Relaxed structures: Cr8N

One point defect at a time was put into Cr8N: N vacancy; Cr vacancy (14-fold site); N-on-Cr antisite (8-fold site). The perfect cell has 36 atoms. Its lattice was held, and the atoms relaxed.

A neutral N vacancy in Cr8N (P42/mnm), 36-atom cell, spin-polarized, relaxed in r2SCAN (doubtful):
{"group": "Cmmm", "cell": {"a": 11.709, "b": 11.709, "c": 5.675}, "sites": [["Cr", "4i", 0, 0.1343, 0], ["Cr", "4i", 0, 0.3835, 0], ["Cr", "4j", 0, 0.1579, 0.5], ["Cr", "4j", 0, 0.388, 0.5], ["Cr", "8o", 0.1141, 0, 0.2532], ["Cr", "8o", 0.1583, 0.5, 0.2494], ["Cr", "8p", 0.242, 0.1265, 0], ["Cr", "8q", 0.2437, 0.1283, 0.5], ["Cr", "16r", 0.1271, 0.2551, 0.2481], ["N", "2d", 0, 0, 0.5], ["N", "4l", 0, 0.5, 0.2478]]}

A neutral N vacancy in Cr8N (P42/mnm), 36-atom cell, spin-polarized, relaxed in PBEsol (doubtful):
{"group": "Cmmm", "cell": {"a": 11.652, "b": 11.652, "c": 5.643}, "sites": [["Cr", "4i", 0, 0.1344, 0], ["Cr", "4i", 0, 0.3824, 0], ["Cr", "4j", 0, 0.1578, 0.5], ["Cr", "4j", 0, 0.3862, 0.5], ["Cr", "8o", 0.1142, 0, 0.2506], ["Cr", "8o", 0.1586, 0.5, 0.2502], ["Cr", "8p", 0.2424, 0.1268, 0], ["Cr", "8q", 0.2445, 0.1287, 0.5], ["Cr", "16r", 0.127, 0.2543, 0.2481], ["N", "2d", 0, 0, 0.5], ["N", "4l", 0, 0.5, 0.248]]}

A neutral Cr vacancy (14-fold site) in Cr8N (P42/mnm), 36-atom cell, spin-polarized, relaxed in r2SCAN (doubtful):
{"group": "Amm2", "cell": {"a": 5.675, "b": 11.709, "c": 11.709}, "sites": [["Cr", "2a", 0, 0, 0.3839], ["Cr", "2a", 0, 0, 0.6123], ["Cr", "2a", 0, 0, 0.8448], ["Cr", "2b", 0.5, 0, 0.1601], ["Cr", "2b", 0.5, 0, 0.3874], ["Cr", "2b", 0.5, 0, 0.611], ["Cr", "2b", 0.5, 0, 0.8425], ["Cr", "4d", 0, 0.2421, 0.8716], ["Cr", "4d", 0, 0.243, 0.1278], ["Cr", "4e", 0.5, 0.2422, 0.1279], ["Cr", "4e", 0.5, 0.243, 0.8706], ["Cr", "8f", 0.2446, 0.1258, 0.254], ["Cr", "8f", 0.2452, 0.1114, 0.0043], ["Cr", "8f", 0.2498, 0.1274, 0.7425], ["Cr", "8f", 0.2506, 0.1591, 0.4989], ["N", "2a", 0, 0, 0.0053], ["N", "2b", 0.5, 0, 0.0014], ["N", "4c", 0.2486, 0, 0.4988]]}

A neutral Cr vacancy (14-fold site) in Cr8N (P42/mnm), 36-atom cell, spin-polarized, relaxed in PBEsol (doubtful):
{"group": "Amm2", "cell": {"a": 5.643, "b": 11.652, "c": 11.652}, "sites": [["Cr", "2a", 0, 0, 0.38], ["Cr", "2a", 0, 0, 0.6136], ["Cr", "2a", 0, 0, 0.8456], ["Cr", "2b", 0.5, 0, 0.161], ["Cr", "2b", 0.5, 0, 0.3857], ["Cr", "2b", 0.5, 0, 0.6132], ["Cr", "2b", 0.5, 0, 0.8433], ["Cr", "4d", 0, 0.2422, 0.1294], ["Cr", "4d", 0, 0.2429, 0.8721], ["Cr", "4e", 0.5, 0.2422, 0.1271], ["Cr", "4e", 0.5, 0.2448, 0.8703], ["Cr", "8f", 0.2433, 0.1117, 0.0021], ["Cr", "8f", 0.2447, 0.1264, 0.2534], ["Cr", "8f", 0.2501, 0.1277, 0.7433], ["Cr", "8f", 0.2516, 0.1592, 0.499], ["N", "2a", 0, 0, 0.01], ["N", "2b", 0.5, 0, 0.0026], ["N", "4c", 0.2484, 0, 0.4984]]}

A neutral N-on-Cr antisite (8-fold site) in Cr8N (P42/mnm), 36-atom cell, spin-polarized, relaxed in r2SCAN (doubtful):
36
Lattice="0 0 5.6753 8.2797 0 0 0 8.2797 0" pbc="T T T"
Cr 3.353 3.15 0.037
Cr 5.072 5.116 0.004
Cr 3.158 7.404 0.031
Cr 1.13 3.311 1.283
Cr 7.337 5.111 1.313
Cr 7.392 0.934 1.373
Cr 3.233 1.087 1.429
Cr 5.482 2.862 1.425
Cr 2.854 5.496 1.424
Cr 5.119 7.23 1.434
Cr 0.969 7.353 1.392
N 4.172 4.185 1.463
Cr 0.999 5.253 2.725
N 0.044 0.016 2.803
Cr 5.243 0.985 2.843
Cr 1.354 1.337 2.79
Cr 7.348 3.084 2.787
Cr 7.01 6.971 2.809
Cr 3.192 3.299 2.883
Cr 5.09 5.092 2.887
Cr 3.108 7.298 2.896
Cr 7.362 0.947 4.227
Cr 3.222 1.1 4.246
Cr 1.054 3.183 4.213
Cr 1.011 7.357 4.205
Cr 5.404 2.937 4.251
N 3.97 4.331 4.311
Cr 7.324 5.113 4.265
Cr 5.11 7.232 4.258
Cr 2.189 5.244 4.83
Cr 7.29 2.977 5.619
N 0.349 4.45 5.563
N 0.062 8.26 5.627
Cr 5.243 0.99 5.671
Cr 1.356 1.327 5.655
Cr 6.961 7.013 5.651

A neutral N-on-Cr antisite (8-fold site) in Cr8N (P42/mnm), 36-atom cell, spin-polarized, relaxed in PBEsol:
36
Lattice="0 0 5.6432 8.2394 0 0 0 8.2394 0" pbc="T T T"
Cr 3.336 3.106 0.041
Cr 3.152 7.355 0.006
Cr 1.132 3.333 1.271
Cr 7.297 5.086 1.327
Cr 7.333 0.921 1.368
Cr 3.212 1.069 1.411
Cr 5.449 2.855 1.411
Cr 5.099 7.202 1.416
Cr 0.991 7.295 1.375
N 4.146 4.172 1.453
Cr 2.858 5.5 1.459
Cr 1.048 5.236 2.745
N 0.052 0.009 2.777
Cr 5.229 0.99 2.821
Cr 1.353 1.315 2.761
Cr 7.322 3.067 2.766
Cr 7.02 6.897 2.783
Cr 3.127 3.322 2.891
Cr 5.122 5.051 2.854
Cr 3.115 7.263 2.883
Cr 7.301 0.931 4.202
Cr 3.212 1.099 4.211
Cr 5.368 2.946 4.22
Cr 1.043 3.139 4.179
Cr 5.1 7.217 4.225
Cr 1.017 7.335 4.169
N 3.914 4.348 4.279
Cr 7.292 5.088 4.263
Cr 2.132 5.214 4.839
Cr 5.227 0.974 5.628
Cr 1.35 1.301 5.64
Cr 7.235 2.939 5.587
N 0.327 4.413 5.55
Cr 4.994 5.146 5.604
Cr 6.917 6.969 5.627
N 0.06 8.206 5.594
